Relaxed surfaces of BeSiO3 (Ibam)

Miller indices refer to the conventional cell with roughly a = 4.6 Å, b = 10.5 Å, c = 8.7 Å. A slab's termination, or an adsorbate's site, needn't be the most stable one. Unless it was free, the lattice is the bulk crystal's, which may come from another functional.

A (110) slab (24 Be, 72 O and 24 Si atoms), relaxed in r2SCAN:
120
Lattice="8.675 0 0 0 11.461 0 0 0 26.4176" pbc="T T F"
O 8.384 3.611 7.151
O 4.629 9.342 7.151
O 1.583 1.746 7.763
O 2.755 7.476 7.763
O 7.7 1.144 8.021
Si 0.157 2.286 7.979
Be 5.481 5.269 8.014
O 5.312 6.875 8.021
Si 4.18 8.016 7.979
Be 7.532 10.999 8.014
O 4.577 4.115 8.231
O 8.436 9.845 8.231
Si 8.449 4.734 8.341
Si 4.564 10.464 8.341
O 0.978 5.687 8.413
O 3.36 11.418 8.413
O 6.988 5.376 8.534
O 6.025 11.107 8.534
Be 2.446 1.094 8.858
Be 1.891 6.824 8.858
Be 6.549 1.04 9.189
Be 6.464 6.771 9.189
Si 4.429 3.217 9.549
O 8.643 3.417 9.504
Si 8.583 8.947 9.549
O 4.37 9.147 9.504
O 3.132 2.276 9.756
O 5.741 2.255 9.762
O 1.205 8.007 9.756
O 7.272 7.985 9.762
O 1.361 0.75 10.362
O 2.977 6.481 10.362
O 7.376 0.767 10.562
O 5.636 6.497 10.562
O 4.382 4.2 10.85
O 8.63 9.931 10.85
Be 2.247 1.908 11.04
Be 2.09 7.639 11.04
Si 0.077 0.063 11.056
Si 4.26 5.793 11.056
Be 6.508 1.961 11.177
Si 0.019 3.76 11.187
O 8.644 5.38 11.223
Be 6.504 7.691 11.177
Si 4.318 9.491 11.187
O 4.369 11.11 11.223
O 1.372 3.119 11.772
O 2.965 8.85 11.772
O 7.372 3.139 11.866
O 5.641 8.869 11.866
Si 4.362 0.662 12.518
O 3.01 1.548 12.458
O 5.645 1.649 12.492
Si 8.65 6.392 12.518
O 1.328 7.278 12.458
O 7.367 7.379 12.492
O 0.113 0.252 12.668
O 4.224 5.983 12.668
Be 2.185 2.757 13.168
Be 6.49 2.845 13.249
Be 2.153 8.487 13.168
Be 6.522 8.576 13.249
O 8.562 5.35 13.75
O 4.451 11.08 13.75
O 3.03 3.953 13.926
Si 4.313 4.94 13.9
O 1.308 9.683 13.926
Si 0.025 10.671 13.9
O 5.665 4.054 13.96
O 7.347 9.784 13.96
O 1.303 2.463 14.552
O 7.303 2.483 14.645
O 3.034 8.194 14.552
O 5.71 8.213 14.645
O 0.031 0.222 15.194
Si 8.656 1.842 15.231
Be 2.167 3.641 15.241
O 4.306 5.952 15.194
Si 4.357 7.572 15.231
Be 2.171 9.372 15.241
Be 6.428 3.694 15.378
Si 8.598 5.539 15.362
Be 6.585 9.424 15.378
Si 4.415 11.27 15.362
O 4.292 1.402 15.568
O 0.045 7.132 15.568
O 1.299 4.835 15.856
O 3.039 10.566 15.856
O 7.314 4.852 16.055
O 5.698 10.582 16.055
O 2.934 3.347 16.656
O 5.543 3.325 16.662
O 1.403 9.077 16.656
O 7.47 9.056 16.662
O 0.032 2.185 16.913
Si 4.246 2.385 16.868
O 4.305 7.916 16.913
Si 0.092 8.116 16.868
Be 2.126 4.562 17.228
Be 2.211 10.292 17.228
Be 6.229 4.508 17.56
Be 6.784 10.239 17.56
O 1.687 0.226 17.884
O 2.65 5.956 17.884
O 5.315 5.645 18.004
O 7.697 11.376 18.004
Si 0.226 0.868 18.077
Si 4.111 6.599 18.077
O 4.098 1.487 18.186
O 0.239 7.218 18.186
Be 3.194 0.333 18.404
Si 8.518 3.316 18.439
O 0.975 4.458 18.397
Be 1.143 6.064 18.404
Si 4.495 9.047 18.439
O 3.363 10.188 18.397
O 7.092 3.856 18.654
O 5.92 9.586 18.654
O 0.291 1.991 19.266
O 4.046 7.721 19.266

A (110) slab (12 Be, 36 O and 12 Si atoms), relaxed in r2SCAN with the first 20 atoms held:
60
Lattice="7.1869 0 0 -1.9514 6.917 0 0 0 25.7585" pbc="T T F"
O 0.284 1.457 11.093
O 3.91 6.248 11.093
O -0.632 5.918 11.588
Si -1.92 6.893 11.694
Be -0.18 2.856 11.822
Be 2.438 6.315 11.822
Si 4.177 2.278 11.949
O 2.89 3.253 12.056
O 3.926 0.797 12.551
O 5.534 2.922 12.551
O 0.548 3.354 13.21
O 2.156 5.479 13.21
O 7.023 0.124 13.295
Si 2.079 3.866 13.316
Be -0.924 3.42 13.938
Be 1.693 6.878 13.938
O 2.884 3.257 14.581
Si -1.31 6.431 14.56
O 2.173 0.027 14.666
O 5.799 4.819 14.666
O 1.684 0.399 7.062
O 5.308 5.188 7.062
Si -0.585 5.883 7.731
O 4.284 2.197 7.813
Be 1.155 1.412 7.989
Be 4.19 5.422 7.989
O 0.602 4.984 8.376
O -0.31 1.895 8.504
O 3.328 6.701 8.504
Si 5.394 1.357 8.614
Si 3.421 2.85 9.027
O 1.943 2.281 9.072
O 3.568 4.428 9.072
O -1.104 6.276 9.291
Be 0.516 2.451 9.825
Be 3.017 5.755 9.825
Si 0.097 5.366 10.116
O 4.435 2.083 10.203
O 0.004 3.743 10.51
O 1.635 5.897 10.51
O 4.391 0.443 15.315
O 6.002 2.571 15.315
O 7.015 0.13 15.858
Si 5.711 1.117 15.929
Be 2.929 0.465 16.043
Be 5.584 3.971 16.043
Si 2.665 3.423 16.191
O 1.394 4.385 16.309
O 2.483 1.908 16.75
O 4.073 4.009 16.75
O -0.926 4.5 17.398
O 0.653 6.587 17.398
O 5.544 1.243 17.569
Si 0.668 4.934 17.719
Be 2.002 0.997 17.925
Be 4.82 4.719 17.925
Si 6.636 0.417 18.41
O 0.769 1.137 18.78
O 4.35 5.869 18.78
O 1.351 4.417 18.986

A (001) slab (12 Be, 36 O and 12 Si atoms), relaxed in r2SCAN:
60
Lattice="4.6262 0 0 0 10.4858 0 0 0 26.7325" pbc="T T F"
Be 2.313 5.243 7.332
Be 2.313 0 7.59
O 1.306 4.262 7.632
O 3.32 6.223 7.632
O 3.345 0.986 7.704
O 1.281 9.5 7.704
O 0.747 2.063 9.035
Si 1.492 3.506 9.049
Si 3.134 6.98 9.049
O 3.879 8.423 9.035
Si 3.788 1.719 9.064
Si 0.838 8.767 9.064
O 3.075 3.164 9.204
O 1.552 7.322 9.204
O 1.149 4.431 10.332
O 3.477 6.055 10.332
O 3.488 0.794 10.361
O 1.138 9.692 10.361
Be 0 0 11.214
Be 2.313 0 11.203
Be 0 5.243 11.171
Be 2.313 5.243 11.183
O 1.163 0.824 12.038
O 3.471 4.441 12.029
O 1.155 6.045 12.029
O 3.463 9.662 12.038
Si 0.893 1.708 13.366
O 3.956 2.132 13.366
O 1.643 3.14 13.366
Si 3.206 3.569 13.366
Si 1.42 6.917 13.366
O 2.983 7.346 13.366
O 0.67 8.354 13.366
Si 3.733 8.778 13.366
O 1.163 0.824 14.695
O 3.471 4.441 14.703
O 1.155 6.045 14.703
O 3.463 9.662 14.695
Be 0 0 15.518
Be 2.313 0 15.53
Be 2.313 5.243 15.549
Be 0 5.243 15.562
O 3.488 0.794 16.372
O 1.149 4.431 16.401
O 3.477 6.055 16.401
O 1.138 9.692 16.372
O 3.075 3.164 17.528
O 1.552 7.322 17.528
Si 3.788 1.719 17.668
O 0.747 2.063 17.698
Si 1.492 3.506 17.684
Si 3.134 6.98 17.684
O 3.879 8.423 17.698
Si 0.838 8.767 17.668
O 3.345 0.986 19.028
O 1.281 9.5 19.028
Be 2.313 0 19.143
O 1.306 4.262 19.1
O 3.32 6.223 19.1
Be 2.313 5.243 19.401

A (010) slab (8 Be, 24 O and 8 Si atoms), relaxed in r2SCAN:
40
Lattice="4.6262 0 0 0 8.675 0 0 0 24.2058" pbc="T T F"
Be 2.313 2.169 7.495
O 3.42 1.299 7.584
O 1.206 3.038 7.584
Be 0 6.506 7.611
O 1.092 5.607 7.754
O 3.534 7.405 7.754
Si 3.776 0.095 8.558
Si 0.85 4.243 8.558
O 0.72 0.192 8.983
O 3.906 4.146 8.983
O 3.03 0.121 10.01
O 1.596 4.216 10.01
Si 1.461 0.07 10.419
Si 3.165 4.267 10.419
O 3.466 5.665 11.181
O 1.161 7.347 11.181
O 1.164 1.332 11.39
O 3.462 3.005 11.39
Be 0 6.506 12.006
Be 2.313 6.506 11.996
Be 0 2.169 12.199
Be 2.313 2.169 12.21
O 1.164 5.67 12.816
O 3.462 7.343 12.816
O 3.466 1.327 13.024
O 1.161 3.01 13.024
Si 1.461 4.408 13.787
Si 3.165 8.605 13.787
O 3.03 4.459 14.196
O 1.596 8.554 14.196
O 0.72 4.529 15.223
O 3.906 8.483 15.223
Si 3.776 4.432 15.648
Si 0.85 8.58 15.648
O 1.092 1.27 16.452
O 3.534 3.068 16.452
Be 0 2.169 16.594
O 3.42 5.637 16.621
O 1.206 7.376 16.621
Be 2.313 6.506 16.711

A (121) slab (16 Be, 48 O and 16 Si atoms), relaxed in r2SCAN with the first 30 atoms held:
80
Lattice="7.1869 0 0 3.4403 9.0895 0 0 0 26.283" pbc="T T F"
O 2.808 1.99 10.748
Si 1.521 1.078 11.108
O 7.351 1.928 11.34
O 5.477 6.472 11.339
Si 7.008 5.969 11.484
Si 3.619 3.12 11.578
O 5.15 2.617 11.723
O 3.277 7.161 11.722
Si 9.107 8.011 11.954
O 1.772 0.048 12.33
Be 6.623 3.014 12.336
O 7.086 4.591 12.329
O 7.819 7.099 12.314
Be 4.749 7.559 12.336
O 2.814 3.17 12.981
O 9.302 8.888 13.302
Be 7.367 4.499 13.947
Be 5.494 9.043 13.947
O 6.903 2.921 13.953
O 4.297 4.958 13.969
O 5.031 7.466 13.954
Si 3.01 4.046 14.329
O 3.525 0.351 14.56
O 8.84 4.897 14.561
Si 8.497 8.937 14.705
Si 5.108 6.089 14.799
O 1.325 1.04 14.943
O 6.639 5.585 14.944
Si 7.155 1.89 15.175
O 5.867 0.978 15.535
O 5.791 2.126 6.601
O 7.68 6.353 7.51
O 4.893 8.25 7.472
O 2.165 1.803 7.695
Si 5.613 2.857 7.93
Be 2.722 3.174 7.86
Be 8.113 7.705 7.851
Si 2.326 0.344 8.18
O 4.155 3.65 8.174
O 9.528 8.267 8.351
O 6.618 4.043 8.485
O 2.019 4.432 8.47
O 7.249 8.883 8.479
Si 7.748 5.149 8.55
Si 3.853 7.855 8.633
Be 3.476 4.758 9.067
Be 5.198 0.294 9.158
O 5.62 1.773 9.223
O 3.942 6.374 9.221
O 1.312 0.078 9.671
O 7.721 5.835 10.058
Be 5.874 1.602 10.733
O 3.58 4.52 10.747
Be 4.037 6.042 10.82
O 8.865 9.083 10.773
Be 2.802 1.367 15.55
O 3.252 2.974 15.51
Be 8.078 6.017 15.462
O 8.536 7.538 15.536
O 4.397 6.224 16.226
O 7.363 2.89 16.612
O 3.055 1.195 17.06
Be 3.478 2.675 17.124
O 8.173 5.684 17.062
Be 8.64 7.299 17.216
Si 8.263 4.203 17.65
Si 4.368 6.909 17.734
O 4.867 3.175 17.804
O 2.909 7.625 17.814
O 5.496 8.017 17.803
O 2.588 3.791 17.932
Si 6.35 2.625 18.102
O 7.961 8.407 18.108
Si 3.064 0.112 18.354
Be 4.003 4.352 18.433
Be 9.393 8.884 18.423
O 6.511 1.165 18.587
O 7.222 3.808 18.811
O 4.437 5.704 18.773
O 2.891 0.845 19.683

A (001) slab (24 Be, 72 O and 24 Si atoms), relaxed in r2SCAN:
120
Lattice="9.2523 0 0 0 10.4858 0 0 0 26.7325" pbc="T T F"
O 5.314 4.059 7.749
O 6.249 9.303 7.748
O 0.688 4.06 7.751
O 1.622 9.302 7.751
O 3.698 0.512 7.915
O 8.325 0.512 7.916
Be 3.875 4.405 7.9
Be 8.5 4.404 7.9
O 3.239 5.755 7.916
O 7.865 5.755 7.916
Be 3.062 9.647 7.9
Be 7.689 9.648 7.899
O 3.017 3.072 8.69
O 7.643 3.071 8.688
O 3.92 8.315 8.688
O 8.546 8.315 8.691
Si 1.413 3.465 9.025
Si 6.039 3.464 9.023
Si 0.898 8.708 9.025
Si 5.525 8.708 9.022
Si 3.801 1.58 9.074
Si 8.427 1.58 9.075
Si 3.137 6.823 9.075
Si 7.762 6.823 9.075
O 0.693 2.059 9.404
O 5.32 2.058 9.401
O 1.618 7.302 9.404
O 6.242 7.301 9.4
O 1.389 4.465 10.307
O 6.015 4.464 10.306
O 0.922 9.708 10.308
O 5.549 9.706 10.306
O 3.276 0.92 10.471
O 7.901 0.919 10.471
O 3.663 6.163 10.471
O 8.288 6.163 10.471
Be 4.435 0.001 11.225
Be 9.062 0.002 11.227
Be 0.196 5.233 11.205
Be 2.502 5.245 11.227
Be 4.822 5.234 11.203
Be 7.128 5.244 11.226
Be 2.115 10.477 11.205
Be 6.741 10.475 11.204
O 3.653 4.351 11.978
O 8.278 4.351 11.979
O 3.285 9.594 11.978
O 7.912 9.594 11.98
O 0.986 0.706 12.122
O 5.611 0.705 12.12
O 1.326 5.948 12.122
O 5.953 5.948 12.121
O 1.696 3.08 13.159
O 6.322 3.078 13.159
O 0.617 8.322 13.16
O 5.243 8.322 13.157
Si 3.23 3.556 13.328
Si 7.856 3.555 13.329
Si 3.709 8.798 13.327
Si 8.336 8.799 13.329
Si 0.917 1.688 13.405
Si 5.542 1.687 13.403
Si 1.396 6.93 13.405
Si 6.023 6.93 13.404
O 4.009 2.164 13.572
O 8.636 2.164 13.576
O 2.93 7.406 13.573
O 7.556 7.407 13.574
O 3.3 4.537 14.611
O 7.925 4.538 14.612
O 3.641 9.78 14.611
O 8.267 9.781 14.612
O 1.341 0.892 14.754
O 5.966 0.892 14.753
O 0.974 6.135 14.754
O 5.6 6.135 14.753
Be 0.191 -0.001 15.508
Be 2.511 0.009 15.528
Be 7.137 0.011 15.528
Be 2.124 5.241 15.506
Be 6.75 5.242 15.507
Be 4.43 5.253 15.527
Be 9.056 5.252 15.529
Be 4.817 10.484 15.505
O 0.964 4.323 16.261
O 5.591 4.323 16.261
O 1.351 9.566 16.262
O 5.977 9.567 16.261
O 3.704 0.777 16.425
O 8.329 0.779 16.426
O 3.237 6.021 16.425
O 7.864 6.022 16.426
O 3.008 3.184 17.328
O 7.636 3.185 17.333
O 3.933 8.427 17.328
O 8.558 8.428 17.331
Si 3.728 1.778 17.707
Si 8.354 1.778 17.711
Si 1.49 3.662 17.658
Si 6.117 3.663 17.657
Si 3.214 7.021 17.708
Si 7.84 7.021 17.71
Si 0.825 8.906 17.659
Si 5.451 8.906 17.657
O 0.706 2.171 18.045
O 5.332 2.171 18.041
O 1.609 7.414 18.042
O 6.236 7.414 18.044
Be 1.564 0.839 18.833
Be 6.189 0.838 18.833
O 1.387 4.731 18.816
O 6.014 4.731 18.817
Be 0.751 6.081 18.832
Be 5.378 6.082 18.833
O 0.928 9.974 18.818
O 5.554 9.974 18.816
O 3.004 1.183 18.981
O 7.629 1.182 18.984
O 3.938 6.426 18.982
O 8.564 6.427 18.984
